Relaxed structures from a DFT study of these cases:
- a Ga vacancy with added H near the interface of amorphous HfO2 on amorphous InGa3Zn2O8
- a Ga vacancy near the interface of amorphous HfO2 on amorphous InGa3Zn2O8

They can include metastable forms and reference structures, such as a clean host or a free molecule. Learned potentials proposed many of the starting structures, and made any amorphous part.

A periodic cell (Ga29HHf40In10O160Zn20, charge +3, net moment 1 μB), relaxed in r2SCAN:
260
Lattice="11 0 0 0 11 0 0 0 25.96" pbc="T T T"
Ga 0.894 4.859 0.219
O 0.632 1.335 0.357
Ga 1.841 9.36 0.537
O 4.299 0.003 0.657
O 4.536 5.748 0.719
O 0.622 8.008 0.787
O 3.481 8.47 0.9
Zn 4.782 1.903 0.996
O 10.292 5.832 0.95
In 9.739 2.459 1.075
O 7.701 9.975 1.328
Zn 7.287 0.865 1.722
O 1.852 5.519 1.708
O 7.204 5.879 1.696
Zn 7.113 7.977 1.768
In 9.8 9.853 1.811
O 1.043 10.371 1.905
Ga 1.405 1.311 2.105
O 6.237 2.633 2.138
Zn 5.734 4.591 2.074
Ga 4.52 9.782 2.082
O 3.164 2.033 2.167
Ga 0.515 6.789 2.283
O 9.085 7.803 2.283
O 0.6 3.053 2.363
In 3.469 6.787 2.447
O 9.337 0.885 2.454
Ga 8.917 5.599 2.507
O 8.91 3.722 2.555
Zn 2.645 3.845 2.693
O 5.251 8.081 2.82
O 5.768 0.073 2.985
O 1.699 7.876 3.183
O 4.257 4.909 3.364
O 3.348 10.149 3.461
Zn 7.567 2.86 3.617
O 10.593 5.8 3.564
Zn 4.02 0.996 3.684
Ga 1.494 9.696 3.704
Ga 0.178 4.074 3.881
O 1.183 0.777 4.036
O 10.328 9.665 3.962
O 8.163 6.072 4.245
In 9.068 7.966 4.426
In 10.091 0.814 4.466
Ga 6.747 10.658 4.46
O 1.913 4.251 4.575
Ga 5.472 7.889 4.659
O 7.109 8.893 4.667
O 3.477 6.92 4.84
O 8.025 0.982 4.92
O 10.266 2.95 5.026
O 6.65 3.54 5.124
Ga 3.468 5.074 5.129
O 3.678 1.905 5.283
Ga 7.217 5.207 5.503
O 1.646 9.438 5.591
O 5.876 6.431 5.672
O 5.912 0.224 6.007
In 1.88 1.224 6.02
Ga 2.759 8.091 6.033
Zn 5.068 2.878 6.082
O 4.576 8.725 6.295
O 9.681 7.956 6.392
O 10.779 0.323 6.518
Zn 10.994 9.333 6.614
Ga 7.49 1.119 6.743
Ga 10.443 3.387 6.792
O 4.091 4.503 6.791
Ga 4.739 10.388 7.105
O 10.523 5.146 7.188
O 7.914 5.225 7.248
Zn 5.643 7.278 7.332
O 0.979 2.551 7.406
O 3.071 0.098 7.468
O 6.271 2.295 7.555
O 9.056 2.326 7.58
Ga 9.153 6.619 7.559
O 2.031 7.529 7.627
O 8.316 10.784 7.823
Ga 9.969 0.632 8.202
Zn 0.842 6.033 8.167
O 7.366 7.604 8.252
In 7.598 3.635 8.561
O 5.768 10.303 8.642
Ga 4.151 4.668 8.664
O 0.379 9.972 8.705
O 4.518 6.715 8.807
Ga 7.462 9.391 8.789
Ga 2.196 10.456 8.945
O 10.287 7.06 8.962
Zn 5.451 1.521 9.107
Zn 1.678 2.688 9.119
O 3.688 2.9 9.212
Ga 2.844 7.476 9.323
O 2.397 5.474 9.399
O 5.94 4.619 9.531
O 3.422 9.255 9.638
Ga 10.689 8.612 9.866
O 1.926 0.886 10.094
O 9.913 1.034 10.073
O 7.183 2.132 10.073
In 6.247 6.637 10.066
O 8.913 9.301 10.1
O 1.351 7.83 10.492
O 6.468 8.728 10.505
O 8.711 4.161 10.553
Ga 4.923 9.87 10.63
O 4.966 0.706 10.74
O 0.697 3.537 10.663
O 9.213 5.486 10.683
Ga 8.293 0.972 10.964
Zn 0.445 0.26 11.125
Ga 1.895 4.851 11.085
O 8.29 6.313 11.087
In 3.46 1.959 11.232
Zn 6.978 3.332 11.614
Ga 7.958 9.007 11.663
O 3.366 3.968 11.773
O 5.119 6.588 11.828
O 10.957 9.475 11.822
In 10.315 2.924 12.141
O 7.655 10.754 12.212
Ga 1.049 7.941 12.355
O 4.727 9.451 12.405
O 8.359 2.11 12.497
Ga 4.637 5.022 12.54
O 1.613 6.022 12.451
O 0.09 1.11 12.847
O 2.951 0.945 12.93
O 5.938 3.849 13.045
H 8.725 5.095 13.034
O 7.715 7.948 13.084
Zn 5.757 7.989 13.11
O 9.414 4.518 13.391
O 10.6 7.284 13.399
Zn 10.31 10.298 13.456
Zn 3.497 10.151 13.603
O 0.828 3.453 13.671
O 2.282 8.423 13.702
Hf 0.337 5.416 13.938
Hf 7.413 0.84 14.123
Hf 1.673 1.606 14.281
O 4.155 5.351 14.325
Zn 9.033 7.554 14.496
Hf 3.268 7.116 14.841
O 8.881 10.66 14.755
O 5.779 1.914 14.926
O 5.07 7.961 14.927
O 0.481 10.665 14.966
O 8.637 2.17 15.243
Hf 5.218 3.823 15.185
O 6.164 10.522 15.222
O 1.68 5.833 15.326
O 3.024 10.781 15.412
O 3.174 2.707 15.459
O 7.01 4.9 15.563
O 10.012 5.79 15.56
Hf 8.819 4.135 15.799
Hf 9.98 0.825 16.13
O 0.709 1.822 16.057
O 8.056 7.919 16.078
Hf 4.699 0.665 16.297
Hf 6.255 8.834 16.42
Hf 1.36 9.525 16.414
O 2.743 7.931 16.592
O 10.95 7.979 16.724
O 10.952 3.985 16.985
Hf 0.558 6.032 17.055
Hf 1.933 2.969 17.235
O 5.227 4.023 17.166
O 4.845 9.877 17.55
O 10.372 10.33 17.471
O 5.489 7.267 17.59
O 6.07 1.241 17.681
O 8.381 4.258 17.68
Hf 6.739 5.616 17.835
Hf 9.142 8.457 17.798
O 3.544 1.791 17.898
O 9.529 1.752 17.892
O 7.522 9.707 17.935
O 2.14 4.888 17.963
O 2.177 10.171 18.005
Hf 3.675 8.175 18.483
O 8.215 6.829 18.637
O 1.095 1.841 18.72
Hf 5.311 2.833 18.879
Hf 10.101 3.603 18.895
O 10.727 5.764 18.876
O 1.696 7.616 19.047
Hf 6.589 0.066 19.334
Hf 10.212 0.42 19.287
Hf 2.758 0.539 19.444
O 6.101 4.777 19.469
O 3.847 6.465 19.639
O 10.126 8.444 19.569
O 7.013 2.127 19.85
Hf 1.804 5.695 19.922
O 4.734 0.983 20.024
O 3.504 9.494 20.066
O 8.864 4.498 20.193
O 8.495 10.832 20.15
O 0.737 3.965 20.3
O 0.871 10.775 20.252
O 9.933 2.082 20.462
O 4.197 3.46 20.455
Hf 9.459 6.459 20.46
Hf 0.917 8.772 20.613
O 6.25 9.815 20.964
O 2.422 1.648 21.193
Hf 4.744 5.353 21.206
O 0.405 6.776 21.274
O 8.099 7.686 21.317
Hf 7.67 3.303 21.36
Hf 0.613 2.363 21.55
O 2.675 5.61 21.735
Hf 4.46 9.081 21.892
Hf 8.188 9.628 21.852
O 6.645 4.919 21.997
O 5.34 7.206 22.001
O 10.334 9.472 21.966
Hf 4.255 2.063 22.083
O 2.347 8.435 22.1
O 9.137 5.654 22.412
O 6.269 2.173 22.525
O 4.271 10.998 22.532
O 4.267 4.021 22.922
O 8.744 2.835 22.988
Hf 7.272 6.68 22.951
O 0.511 3.532 23.136
Hf 1.674 6.769 23.105
O 0.466 0.973 23.222
O 7.269 8.709 23.5
O 8.74 10.767 23.512
Hf 10.74 10.185 23.791
Hf 9.671 4.429 23.928
O 3.208 1.746 24.041
O 0.37 8.215 23.964
O 4.313 8.942 24.019
Hf 7.133 2.208 24.439
O 3.149 6.381 24.397
O 0.353 5.808 24.523
O 5.841 5.982 24.463
Hf 3.946 10.878 24.567
O 6.095 0.316 24.682
Hf 1.291 2.214 24.67
O 8.562 6.494 24.686
Hf 4.17 4.5 24.83
O 1.926 10.301 24.93
O 8.075 3.907 25.136
Hf 7.535 9.991 25.165
O 5.45 3.013 25.412
Hf 10.232 7.373 25.41
Hf 4.68 7.476 25.363
O 10.71 3.51 25.529
O 2.359 3.844 25.498
O 9.656 9.426 25.533
Zn 7.232 5.489 25.806
O 8.231 1.247 25.883
O 6.344 8.394 25.943

A periodic cell (Ga29HHf40In10O160Zn20, charge +3, net moment 1 μB), relaxed in r2SCAN:
260
Lattice="11 0 0 0 11 0 0 0 25.96" pbc="T T T"
Ga 0.89 4.872 0.214
O 0.629 1.343 0.348
Ga 1.839 9.364 0.531
O 4.303 0.008 0.657
O 4.534 5.757 0.715
O 0.633 8.001 0.778
O 10.285 5.839 0.948
O 3.479 8.477 0.899
Zn 4.777 1.911 0.989
In 9.736 2.461 1.071
O 7.692 9.98 1.333
Zn 7.279 0.87 1.726
O 1.847 5.524 1.708
O 7.204 5.886 1.691
Zn 7.111 7.981 1.768
In 9.79 9.861 1.816
O 1.031 10.374 1.897
Ga 1.4 1.316 2.098
O 6.23 2.636 2.137
Zn 5.734 4.595 2.065
Ga 4.523 9.785 2.08
O 3.159 2.037 2.162
Ga 0.508 6.793 2.282
O 9.09 7.811 2.281
O 0.595 3.055 2.364
In 3.466 6.791 2.441
O 9.333 0.889 2.457
Ga 8.915 5.594 2.502
O 8.903 3.719 2.552
Zn 2.639 3.849 2.686
O 5.252 8.082 2.818
O 5.766 0.074 2.995
O 1.69 7.879 3.189
O 4.258 4.907 3.355
O 3.343 10.153 3.45
Zn 7.56 2.861 3.613
O 10.588 5.799 3.562
Zn 4.018 1 3.676
Ga 1.491 9.703 3.693
Ga 0.179 4.074 3.886
O 1.18 0.776 4.031
O 10.326 9.665 3.973
O 8.155 6.067 4.239
In 9.066 7.959 4.423
In 10.089 0.817 4.465
Ga 6.744 10.653 4.469
O 1.915 4.257 4.569
Ga 5.476 7.878 4.655
O 7.11 8.887 4.668
O 3.489 6.92 4.824
O 8.027 0.969 4.934
O 10.264 2.944 5.023
O 6.646 3.53 5.125
Ga 3.476 5.071 5.119
O 3.68 1.891 5.286
Ga 7.218 5.196 5.501
O 1.658 9.456 5.585
O 5.88 6.423 5.674
O 5.917 0.209 6.024
In 1.887 1.194 6.02
Ga 2.767 8.098 6.008
Zn 5.071 2.86 6.088
O 4.58 8.719 6.294
O 9.687 7.944 6.389
O 10.777 0.316 6.52
Zn 10.988 9.333 6.573
Ga 7.496 1.097 6.757
Ga 10.449 3.36 6.793
O 4.093 4.493 6.78
O 10.538 5.129 7.143
Ga 4.749 10.373 7.126
O 7.932 5.2 7.238
Zn 5.649 7.274 7.332
O 0.991 2.534 7.404
O 3.082 0.089 7.482
Ga 9.172 6.588 7.543
O 6.281 2.279 7.564
O 9.066 2.308 7.598
O 2.037 7.516 7.593
O 8.324 10.761 7.836
Zn 0.864 6.005 8.114
Ga 9.975 0.608 8.214
O 7.381 7.577 8.252
In 7.605 3.627 8.568
Ga 4.152 4.651 8.651
O 0.387 9.961 8.7
O 5.782 10.25 8.654
O 4.528 6.71 8.807
Ga 7.481 9.36 8.797
O 10.305 7.006 8.953
Ga 2.204 10.447 8.957
Zn 5.446 1.566 9.132
Zn 1.673 2.636 9.127
O 3.689 2.877 9.202
Ga 2.859 7.465 9.278
O 2.39 5.457 9.363
O 5.938 4.619 9.486
O 3.429 9.237 9.629
Ga 10.697 8.578 9.813
O 1.925 0.859 10.121
O 9.906 0.985 10.088
O 7.182 2.175 10.113
In 6.277 6.613 10.052
O 8.94 9.251 10.112
O 1.368 7.826 10.448
O 6.496 8.7 10.516
O 8.694 4.182 10.585
Ga 4.943 9.851 10.608
O 4.962 0.685 10.723
O 0.681 3.479 10.674
O 9.27 5.446 10.812
Ga 8.282 0.99 10.974
Ga 1.869 4.816 11.034
Zn 0.433 0.223 11.143
O 8.382 6.359 11.08
In 3.472 1.956 11.248
Zn 7.092 3.39 11.708
O 3.376 3.992 11.701
Ga 7.961 9.016 11.677
O 5.193 6.555 11.835
O 10.983 9.424 11.873
In 10.358 2.892 12.243
O 7.647 10.75 12.209
Ga 1.13 7.917 12.293
O 1.493 5.975 12.392
O 4.737 9.391 12.38
O 8.375 2.079 12.53
Ga 4.634 5.007 12.523
H 9.837 7.053 12.532
O 3.023 0.903 12.929
O 0.128 1.068 12.884
O 5.88 3.786 13.036
Zn 5.791 7.952 13.117
O 7.769 7.952 13.117
O 10.469 7.202 13.254
Zn 10.301 10.278 13.485
O 9.603 4.34 13.567
Zn 3.582 10.116 13.622
O 1.129 3.372 13.677
O 2.273 8.348 13.686
Hf 0.402 5.214 13.946
Hf 7.408 0.826 14.142
Hf 1.743 1.478 14.319
O 4.123 5.343 14.303
Zn 8.89 7.354 14.617
O 8.879 10.646 14.782
O 5.811 1.929 14.939
Hf 3.278 7.109 14.88
O 5.069 7.975 14.921
O 0.48 10.643 14.992
Hf 5.223 3.828 15.165
O 6.115 10.538 15.219
O 8.604 2.151 15.27
O 1.686 5.838 15.332
O 3.017 10.768 15.394
O 3.272 2.585 15.526
O 6.987 4.941 15.462
O 10.013 5.868 15.52
Hf 8.793 4.173 15.617
Hf 9.973 0.852 16.14
O 0.715 1.828 16.056
O 7.969 7.862 16.178
Hf 4.662 0.752 16.295
Hf 6.206 8.879 16.454
Hf 1.325 9.533 16.466
O 2.712 7.947 16.61
O 10.905 8.009 16.727
O 10.97 4.023 16.922
Hf 0.542 6.061 17.038
O 5.263 4.042 17.143
Hf 1.919 2.981 17.25
O 10.359 10.359 17.496
O 8.412 4.338 17.569
O 5.45 7.287 17.589
O 4.811 9.904 17.58
O 6.044 1.26 17.685
Hf 6.768 5.655 17.809
Hf 9.113 8.491 17.829
O 9.512 1.781 17.892
O 7.503 9.752 17.937
O 3.534 1.829 17.953
O 2.128 4.907 17.966
O 2.164 10.221 18.021
Hf 3.663 8.204 18.497
O 1.069 1.884 18.728
O 8.193 6.87 18.688
Hf 10.059 3.646 18.83
Hf 5.316 2.877 18.875
O 10.709 5.798 18.851
O 1.678 7.656 19.05
Hf 6.575 0.102 19.349
Hf 10.198 0.466 19.304
O 6.085 4.829 19.434
Hf 2.762 0.564 19.473
O 10.112 8.468 19.582
O 3.828 6.501 19.651
O 7.013 2.164 19.844
Hf 1.787 5.726 19.916
O 4.739 1.01 20.053
O 8.823 4.525 20.132
O 3.488 9.527 20.082
O 8.485 10.86 20.163
O 0.701 4.011 20.287
O 0.857 10.813 20.265
O 9.9 2.135 20.46
O 4.207 3.486 20.454
Hf 9.448 6.468 20.454
Hf 0.903 8.803 20.626
O 6.245 9.828 20.97
O 2.416 1.696 21.196
Hf 4.739 5.374 21.195
O 0.394 6.8 21.273
O 8.113 7.701 21.341
Hf 7.698 3.321 21.363
Hf 0.6 2.413 21.532
O 2.662 5.62 21.729
Hf 4.454 9.098 21.899
Hf 8.182 9.645 21.863
O 6.64 4.931 21.976
O 5.34 7.222 22.004
O 10.329 9.499 21.973
Hf 4.262 2.085 22.081
O 2.34 8.449 22.105
O 9.12 5.618 22.385
O 4.261 0.016 22.534
O 6.277 2.192 22.52
O 4.267 4.04 22.919
Hf 7.264 6.684 22.944
O 8.747 2.838 23.004
O 0.507 3.557 23.133
Hf 1.668 6.78 23.101
O 0.459 0.994 23.214
O 7.266 8.718 23.508
O 8.734 10.782 23.522
Hf 10.737 10.208 23.797
Hf 9.664 4.445 23.938
O 3.208 1.764 24.046
O 0.361 8.23 23.962
O 4.311 8.958 24.021
Hf 7.134 2.216 24.439
O 3.147 6.394 24.392
O 0.348 5.822 24.522
O 5.84 5.991 24.46
Hf 3.942 10.895 24.568
O 6.091 0.327 24.679
Hf 1.286 2.228 24.66
O 8.572 6.486 24.665
Hf 4.166 4.509 24.827
O 1.923 10.312 24.928
O 8.071 3.912 25.147
Hf 7.529 10.001 25.17
O 5.447 3.023 25.41
Hf 10.229 7.388 25.408
Hf 4.678 7.486 25.359
O 10.709 3.519 25.529
O 2.354 3.859 25.494
O 9.653 9.436 25.54
Zn 7.229 5.501 25.8
O 8.226 1.251 25.887
O 6.343 8.397 25.944

A periodic cell (Ga29HHf40In10O160Zn20, charge +3, net moment 1 μB), relaxed in r2SCAN:
260
Lattice="11 0 0 0 11 0 0 0 25.96" pbc="T T T"
Ga 0.894 4.859 0.198
O 0.629 1.341 0.364
Ga 1.831 9.338 0.504
O 4.313 0.013 0.653
O 4.523 5.752 0.721
O 0.655 7.952 0.765
O 3.48 8.473 0.898
Zn 4.757 1.922 0.961
O 10.27 5.806 0.957
In 9.722 2.449 1.051
O 7.665 9.978 1.317
O 7.211 5.867 1.639
Zn 7.251 0.868 1.702
O 1.834 5.508 1.712
Zn 7.106 7.958 1.721
In 9.775 9.87 1.786
O 1.008 10.342 1.876
Zn 5.715 4.607 2.037
Ga 1.397 1.317 2.094
O 6.191 2.642 2.145
Ga 4.539 9.785 2.066
O 3.152 2.049 2.164
O 9.106 7.837 2.201
Ga 0.494 6.776 2.279
O 9.336 0.869 2.441
O 0.581 3.05 2.402
In 3.464 6.793 2.418
Ga 8.903 5.521 2.45
O 8.886 3.661 2.574
Zn 2.631 3.858 2.695
O 5.26 8.08 2.813
O 5.773 0.08 3.004
O 1.679 7.851 3.214
O 4.25 4.928 3.361
O 3.345 10.172 3.418
Zn 7.49 2.86 3.629
O 10.549 5.8 3.566
Ga 1.516 9.692 3.634
Zn 4.051 1.029 3.656
Ga 0.186 4.092 3.902
O 1.154 0.765 3.999
O 10.306 9.643 4.026
O 8.073 6.053 4.132
In 9.002 7.916 4.317
In 10.07 0.867 4.43
Ga 6.753 10.673 4.482
O 1.903 4.328 4.592
Ga 5.481 7.875 4.655
O 7.108 8.902 4.668
O 3.532 6.968 4.85
O 8.017 1.022 4.917
O 10.287 3.018 5.109
Ga 3.483 5.11 5.117
O 6.636 3.569 5.162
O 3.685 1.84 5.308
Ga 7.271 5.217 5.51
O 1.685 9.533 5.556
O 5.957 6.469 5.727
O 5.951 0.23 6.048
In 1.925 0.977 5.99
Ga 2.769 8.153 6.018
Zn 5.052 2.865 6.118
Zn 10.837 9.356 6.196
O 9.723 7.821 6.253
O 4.575 8.77 6.293
O 10.681 0.271 6.458
Ga 7.531 1.132 6.775
O 4.082 4.528 6.769
Ga 10.544 3.112 6.891
Ga 4.773 10.413 7.145
O 8.209 5.241 7.161
Zn 5.524 7.302 7.342
O 3.094 0.047 7.53
O 1.047 2.223 7.458
O 9.049 2.242 7.614
O 6.316 2.329 7.57
Ga 8.886 6.927 7.614
O 2.024 7.542 7.587
O 8.316 10.729 7.815
O 10.74 4.561 8.056
Ga 10.002 0.489 8.245
Zn 0.758 6.2 8.167
O 7.279 7.698 8.21
In 7.666 3.698 8.552
Ga 4.136 4.707 8.639
O 5.742 10.332 8.699
O 4.481 6.787 8.84
O 0.369 10.084 8.8
O 10.204 7.168 8.858
Ga 7.407 9.455 8.856
H 10.867 4.196 8.969
Ga 2.2 10.495 9.029
Zn 1.804 2.629 9.119
Zn 5.474 1.655 9.165
O 3.759 2.925 9.208
O 5.973 4.736 9.328
Ga 2.803 7.497 9.331
O 2.393 5.498 9.375
O 3.38 9.261 9.728
Ga 10.657 8.677 9.878
O 9.869 1.031 10.089
O 7.196 2.284 10.125
In 6.189 6.651 10.117
O 8.88 9.314 10.114
O 1.983 0.918 10.196
O 1.267 7.8 10.437
O 0.593 3.577 10.538
O 6.45 8.724 10.52
O 8.638 4.31 10.646
Ga 4.914 9.897 10.672
O 5.016 0.735 10.761
O 9.217 5.583 10.938
O 8.36 6.543 10.903
Ga 8.255 1.043 10.986
Ga 1.833 4.845 11.041
Zn 0.412 0.314 11.139
In 3.535 1.97 11.333
O 3.335 3.993 11.689
Ga 7.935 9.042 11.695
Zn 7.118 3.448 11.78
O 10.967 9.487 11.812
O 5.118 6.564 11.876
In 10.327 2.97 12.218
O 7.601 10.786 12.193
Ga 1.024 7.918 12.339
O 1.526 6.014 12.389
O 4.745 9.462 12.438
O 8.362 2.107 12.546
Ga 4.571 5.004 12.558
O 0.088 1.136 12.874
O 3.002 0.927 12.998
O 5.801 3.747 13.029
O 7.699 7.957 13.09
Zn 5.748 7.982 13.153
O 10.593 7.301 13.416
O 1.064 3.484 13.536
Zn 10.343 10.281 13.472
O 9.527 4.375 13.573
Zn 3.49 10.115 13.648
O 2.293 8.386 13.658
Hf 0.261 5.402 13.925
Hf 7.392 0.817 14.146
Hf 1.69 1.697 14.257
O 4.106 5.333 14.326
Zn 9.004 7.498 14.495
O 8.887 10.646 14.737
O 5.751 1.883 14.944
Hf 3.236 7.097 14.852
O 5.046 7.941 14.949
O 0.489 10.651 14.982
Hf 5.147 3.784 15.193
O 6.162 10.493 15.247
O 8.577 2.136 15.277
O 1.655 5.819 15.306
O 3.184 2.715 15.481
O 6.926 4.913 15.494
O 3.057 10.691 15.471
Hf 8.737 4.173 15.592
O 9.995 5.819 15.603
O 0.704 1.849 16.017
Hf 9.98 0.831 16.109
O 8.039 7.894 16.084
Hf 4.694 0.632 16.316
Hf 6.249 8.802 16.441
Hf 1.355 9.527 16.431
O 2.721 7.905 16.609
O 10.95 7.989 16.73
O 0.017 3.99 16.993
Hf 0.57 6.038 17.038
O 5.231 4.002 17.166
Hf 1.921 2.976 17.251
O 10.368 10.339 17.469
O 8.408 4.285 17.565
O 5.483 7.241 17.594
O 4.867 9.859 17.613
O 6.07 1.224 17.689
Hf 6.763 5.589 17.813
Hf 9.148 8.448 17.786
O 3.542 1.77 17.902
O 9.526 1.75 17.878
O 7.531 9.697 17.934
O 2.17 4.893 17.972
O 2.173 10.148 18.037
Hf 3.674 8.165 18.485
O 8.211 6.83 18.638
O 1.092 1.82 18.716
Hf 10.049 3.615 18.815
Hf 5.308 2.819 18.872
O 10.727 5.775 18.863
O 1.694 7.609 19.056
Hf 6.575 0.041 19.322
Hf 10.196 0.427 19.279
Hf 2.745 0.533 19.447
O 6.103 4.761 19.453
O 3.85 6.468 19.648
O 10.123 8.445 19.566
O 7.006 2.114 19.848
Hf 1.794 5.685 19.911
O 4.723 0.977 20.039
O 8.828 4.508 20.137
O 3.48 9.481 20.085
O 8.481 10.826 20.149
O 0.716 3.966 20.277
O 0.848 10.783 20.265
O 9.899 2.098 20.443
O 4.186 3.457 20.441
Hf 9.456 6.452 20.431
Hf 0.918 8.773 20.597
O 6.237 9.796 20.963
O 2.406 1.65 21.197
Hf 4.742 5.344 21.182
Hf 7.684 3.297 21.334
O 0.395 6.778 21.274
O 8.1 7.678 21.314
Hf 0.593 2.376 21.515
O 2.668 5.605 21.73
Hf 8.18 9.62 21.84
Hf 4.45 9.071 21.886
O 6.64 4.908 21.983
O 5.335 7.196 22.003
O 10.319 9.466 21.964
Hf 4.253 2.053 22.056
O 2.33 8.435 22.115
O 9.129 5.618 22.384
O 6.266 2.173 22.515
O 4.263 10.992 22.53
O 4.257 4.008 22.905
Hf 7.266 6.668 22.922
O 8.739 2.822 22.981
O 0.505 3.528 23.125
Hf 1.657 6.766 23.085
O 0.45 0.972 23.219
O 7.263 8.699 23.494
O 8.725 10.765 23.51
Hf 10.724 10.183 23.774
Hf 9.671 4.421 23.909
O 3.205 1.746 24.045
O 0.35 8.21 23.97
O 4.298 8.94 24.018
Hf 7.134 2.201 24.414
O 5.822 5.969 24.45
O 3.134 6.37 24.392
O 0.34 5.805 24.526
Hf 3.944 10.88 24.556
O 6.091 0.316 24.669
Hf 1.284 2.205 24.652
O 8.563 6.479 24.659
Hf 4.157 4.491 24.797
O 1.922 10.307 24.924
O 8.089 3.884 25.138
Hf 7.521 9.982 25.147
Hf 4.667 7.465 25.339
O 5.454 3.022 25.4
Hf 10.215 7.371 25.411
O 10.712 3.504 25.524
O 2.355 3.838 25.494
O 9.649 9.424 25.536
Zn 7.22 5.468 25.755
O 8.219 1.243 25.887
O 6.331 8.384 25.921
